Relaxed surfaces of CoFe3Si4 (P31)

Miller indices refer to the conventional cell with roughly a = 6.2 Å, c = 7.7 Å. A slab's termination, or an adsorbate's site, needn't be the most stable one. Unless it was free, the lattice is the bulk crystal's, which may come from another functional.

A (02-21) slab (15 Co, 45 Fe and 60 Si atoms, net moment 70.7 μB), relaxed in r2SCAN with the first 48 atoms held:
120
Lattice="6.255 0 0 -3.1275 16.2375 0 0 0 26.6342" pbc="T T F"
Si 2.094 0.057 11.206
Si 4.217 1.769 11.201
Si 1.487 4.492 11.249
Si -1.025 5.484 11.249
Si -1.608 9.874 11.213
Si 2.059 10.892 11.235
Si -1.979 12.614 11.216
Si 1.476 15.309 11.186
Si 1.111 7.182 11.253
Co 3.638 3.914 11.892
Fe 0.522 9.307 11.894
Fe -2.61 14.754 11.904
Si 0.502 2.14 12.21
Si 3.678 7.527 12.177
Si 0.497 12.921 12.177
Fe 5.226 0.388 12.988
Co 2.784 1.605 13.015
Fe -0.176 4.297 13.032
Fe -0.346 7.003 13.033
Fe 2.972 9.735 13.015
Fe -1.084 11.229 13.034
Fe 2.766 12.439 13.01
Co -0.166 15.142 13.033
Fe 2.113 5.824 13.057
Si 1.476 8.094 13.739
Si 4.647 2.659 13.767
Si 2.059 3.677 13.788
Si 4.276 5.398 13.77
Si -1.034 9.079 13.759
Si 1.09 10.791 13.754
Si -1.64 13.514 13.802
Si 2.103 14.507 13.802
Si -2.016 16.204 13.806
Fe 0.522 2.092 14.448
Co 0.51 12.936 14.446
Fe 3.645 7.539 14.458
Si 3.678 0.312 14.73
Si 0.497 5.706 14.73
Si 3.63 11.163 14.764
Fe 2.099 9.41 15.542
Fe 2.972 2.52 15.569
Fe 5.171 4.014 15.588
Fe 2.766 5.224 15.563
Co -0.166 7.927 15.586
Co -0.344 10.627 15.568
Fe 2.951 13.319 15.585
Fe -1.014 14.847 15.61
Fe 2.782 16.026 15.586
Si 3.701 0.278 7.016
Si 0.449 5.9 6.96
Si 3.607 11.228 7.089
Fe 2.635 5.077 7.846
Fe 2.062 9.447 7.841
Fe 5.221 4.102 7.872
Fe -0.459 10.542 7.922
Fe -1.098 14.878 7.852
Fe 3.059 2.487 7.972
Fe -0.114 7.974 8.042
Co 2.759 15.933 8.007
Co 2.985 13.326 8.071
Si 1.5 0.87 8.39
Si 5.255 1.821 8.354
Si 4.573 6.279 8.437
Si 1.064 14.393 8.372
Si 1.073 3.466 8.548
Si 2.129 7.241 8.511
Si 1.516 11.676 8.467
Si -1.096 12.666 8.52
Si 4.17 9.015 8.648
Fe 0.519 5.714 9.345
Fe 3.633 0.316 9.384
Co 3.605 11.13 9.466
Si 3.648 3.929 9.651
Si 0.594 9.396 9.671
Si -2.601 14.752 9.67
Fe 6.048 0.771 10.399
Fe 2.041 2.162 10.417
Fe -0.325 3.416 10.413
Co 2.968 6.13 10.447
Fe -1.039 7.579 10.394
Fe -0.149 11.561 10.407
Fe -0.312 14.227 10.379
Co 2.794 8.794 10.477
Fe 2.057 13.03 10.455
Si 1.531 0.868 16.317
Si 5.201 1.859 16.315
Si 1.09 3.582 16.303
Si 4.635 6.274 16.339
Si 1.531 11.671 16.331
Si 1.124 14.433 16.333
Si 2.079 7.281 16.357
Si 4.231 9.007 16.367
Si -1.058 12.699 16.365
Fe 3.649 0.314 17.048
Co 0.514 5.718 17
Fe 3.666 11.115 17.027
Si 3.642 3.91 17.216
Si 0.54 9.331 17.203
Si -2.597 14.742 17.202
Co -0.093 0.741 18.14
Co -0.338 3.373 18.124
Fe 2.044 2.264 18.248
Fe 3.009 6.126 18.224
Fe -1.113 7.646 18.217
Fe 2.755 8.725 18.239
Fe -0.114 11.547 18.221
Fe 2.037 13.036 18.191
Fe -0.294 14.157 18.242
Si 4.297 1.78 18.835
Si 2.068 0.082 18.913
Si 1.606 15.317 18.875
Si 1.387 4.565 19.021
Si -0.97 5.461 18.952
Si 1.045 7.072 18.994
Si -1.694 9.95 18.986
Si 2.185 10.901 18.986
Si -2.062 12.514 19.028
Co -2.528 14.685 19.31
Fe 3.583 3.919 19.388
Fe 0.519 9.318 19.359

A (2-1-11) slab (12 Co, 36 Fe and 48 Si atoms, net moment 56.2 μB), relaxed in r2SCAN with the first 35 atoms held:
96
Lattice="9.8845 0 0 3.9471 9.0622 0 0 0 25.2193" pbc="T T F"
Si 3.231 6.153 10.375
Co 3.993 8.503 10.445
Si 6.57 0.659 10.99
Fe 4.12 0.551 11.095
Fe 7.407 2.837 11.082
Co 1.593 1.511 11.246
Si 2.357 3.709 11.216
Si 4.952 2.872 11.298
Si 9.158 1.408 11.396
Fe 9.94 3.746 11.424
Si 6.539 4.99 11.909
Fe 7.391 7.118 12.04
Fe 4.082 4.871 12.125
Fe 11.489 5.833 12.198
Si 12.216 8.027 12.222
Si 9.158 5.774 12.322
Si 4.996 7.144 12.258
Fe 9.915 8.056 12.359
Si 2.635 0.214 12.86
Co 3.456 2.387 13.001
Fe 0.175 0.066 13.076
Fe 7.502 1.079 13.167
Si 8.293 3.244 13.178
Si 5.21 0.973 13.27
Si 10.882 2.388 13.251
Co 5.972 3.323 13.34
Si 2.611 4.542 13.885
Fe 10.047 4.434 13.99
Fe 3.449 6.72 13.977
Co 7.519 5.393 14.141
Si 8.283 7.592 14.111
Si 10.878 6.755 14.193
Si 5.2 5.291 14.291
Fe 5.981 7.629 14.319
Si 12.465 8.872 14.804
Si 4.601 1.682 7.071
Fe 2.158 1.297 7.306
Si 3.015 3.702 7.279
Co 5.407 3.723 7.295
Fe 9.644 2.494 7.398
Si 10.211 4.774 7.374
Si 7.239 2.413 7.506
Co 7.99 4.57 7.703
Si 4.57 5.825 7.889
Fe 5.449 7.983 8.226
Fe 12.067 5.683 8.271
Si 7.199 6.56 8.329
Si 10.265 8.806 8.291
Co 9.467 6.722 8.405
Si 12.901 7.925 8.4
Fe 7.912 8.971 8.399
Si 0.542 0.989 8.95
Fe 8.02 0.921 9.086
Fe 1.448 3.246 9.079
Fe 5.547 1.928 9.311
Si 6.322 4.16 9.325
Si 8.871 3.246 9.408
Si 3.215 1.88 9.469
Fe 3.965 4.168 9.45
Si 10.478 5.42 9.979
Co 11.361 7.557 10.113
Fe 8.077 5.303 10.203
Fe 5.527 6.274 10.214
Si 6.315 8.469 10.306
Si 8.886 7.583 10.366
Fe 9.405 1.967 14.977
Fe 9.994 8.751 15.017
Si 6.962 1.996 15.116
Si 4.327 2.847 15.114
Fe 3.578 0.659 15.162
Si 1.245 0.518 15.314
Fe 2.016 2.839 15.331
Si 8.547 4.125 15.724
Co 9.349 6.307 15.845
Fe 6.101 3.95 15.933
Fe 3.559 4.968 16.133
Si 11.072 4.923 16.168
Si 6.87 6.218 16.154
Si 4.284 7.226 16.168
Co 11.818 7.217 16.252
Fe 5.462 1.466 16.768
Co 9.484 0.189 16.914
Fe 6.19 8.263 16.991
Si 8.565 8.397 16.959
Si 7.244 0.164 17.153
Fe 8.043 2.445 17.16
Si 3.076 1.454 17.311
Si 10.384 2.21 17.269
Fe 2.296 3.649 17.75
Si 4.751 3.418 17.767
Fe 5.201 5.763 17.87
Fe 9.478 4.432 17.958
Si 10.285 6.67 17.984
Si 2.809 6.048 18.142
Si 7.073 4.323 18.158
Fe 7.95 6.521 18.15
